Relaxed structures: Nb8Cr

In Nb8Cr, every Nb atom was replaced by Ti, Zr or Hf. Each began in the structure of Nb8Cr, and the atoms and the lattice relaxed within its symmetry.

Nb8Cr (I4/mmm), relaxed in r2SCAN:
{"group": "I4/mmm", "cell": {"a": 9.785, "c": 3.252}, "sites": [["Cr", "2a", 0, 0, 0], ["Nb", "8h", 0.1589, 0.1589, 0.5], ["Nb", "8i", 0, 0.3312, 0]]}

Nb8Cr (I4/mmm), relaxed in r2SCAN+rVV10:
{"group": "I4/mmm", "cell": {"a": 9.758, "c": 3.243}, "sites": [["Cr", "2a", 0, 0, 0], ["Nb", "8h", 0.1591, 0.1591, 0.5], ["Nb", "8i", 0, 0.3312, 0]]}

Ti8Cr (I4/mmm), unstable to distortion according to a learned potential, relaxed in r2SCAN:
{"group": "I4/mmm", "cell": {"a": 9.762, "c": 3.125}, "sites": [["Cr", "2a", 0, 0, 0], ["Ti", "8h", 0.1512, 0.1512, 0.5], ["Ti", "8i", 0, 0.335, 0]]}

Ti8Cr (I4/mmm), unstable to distortion according to a learned potential, relaxed in r2SCAN+rVV10:
{"group": "I4/mmm", "cell": {"a": 9.727, "c": 3.12}, "sites": [["Cr", "2a", 0, 0, 0], ["Ti", "8h", 0.1515, 0.1515, 0.5], ["Ti", "8i", 0, 0.3349, 0]]}

Ti8Cr (I4/mmm), unstable to distortion according to a learned potential, relaxed in HSE06:
{"group": "I4/mmm", "cell": {"a": 9.869, "c": 3.077}, "sites": [["Cr", "2a", 0, 0, 0], ["Ti", "8h", 0.1478, 0.1478, 0.5], ["Ti", "8i", 0, 0.3373, 0]]}

Zr8Cr (I4/mmm), unstable to distortion according to a learned potential, relaxed in r2SCAN+rVV10:
{"group": "I4/mmm", "cell": {"a": 10.826, "c": 3.306}, "sites": [["Cr", "2a", 0, 0, 0], ["Zr", "8h", 0.1488, 0.1488, 0.5], ["Zr", "8i", 0, 0.3323, 0]]}

Hf8Cr (I4/mmm), unstable to distortion according to a learned potential, relaxed in r2SCAN:
{"group": "I4/mmm", "cell": {"a": 10.701, "c": 3.312}, "sites": [["Cr", "2a", 0, 0, 0], ["Hf", "8h", 0.148, 0.148, 0.5], ["Hf", "8i", 0, 0.3347, 0]]}

Hf8Cr (I4/mmm), unstable to distortion according to a learned potential, relaxed in r2SCAN+rVV10:
{"group": "I4/mmm", "cell": {"a": 10.647, "c": 3.302}, "sites": [["Cr", "2a", 0, 0, 0], ["Hf", "8h", 0.1485, 0.1485, 0.5], ["Hf", "8i", 0, 0.3345, 0]]}

Hf8Cr (I4/mmm), unstable to distortion according to a learned potential, relaxed in HSE06:
{"group": "I4/mmm", "cell": {"a": 10.837, "c": 3.319}, "sites": [["Cr", "2a", 0, 0, 0], ["Hf", "8h", 0.145, 0.145, 0.5], ["Hf", "8i", 0, 0.3363, 0]]}

Hf8Cr (I4/mmm), held on the lattice of Nb8Cr, relaxed in r2SCAN:
{"group": "I4/mmm", "cell": {"a": 9.784, "c": 3.252}, "sites": [["Cr", "2a", 0, 0, 0], ["Hf", "8h", 0.1543, 0.1543, 0.5], ["Hf", "8i", 0, 0.334, 0]]}

Hf8Cr (I4/mmm), held on the lattice of Nb8Cr, relaxed in PBEsol:
{"group": "I4/mmm", "cell": {"a": 9.688, "c": 3.225}, "sites": [["Cr", "2a", 0, 0, 0], ["Hf", "8h", 0.1555, 0.1555, 0.5], ["Hf", "8i", 0, 0.3337, 0]]}

Hf8Cr (I4/mmm), held on the lattice of Nb8Cr, relaxed in r2SCAN+rVV10:
{"group": "I4/mmm", "cell": {"a": 9.757, "c": 3.243}, "sites": [["Cr", "2a", 0, 0, 0], ["Hf", "8h", 0.1545, 0.1545, 0.5], ["Hf", "8i", 0, 0.3339, 0]]}

Hf8Cr (I4/mmm), held on the lattice of Nb8Cr, relaxed in HSE06:
{"group": "I4/mmm", "cell": {"a": 9.764, "c": 3.234}, "sites": [["Cr", "2a", 0, 0, 0], ["Hf", "8h", 0.1525, 0.1525, 0.5], ["Hf", "8i", 0, 0.3352, 0]]}
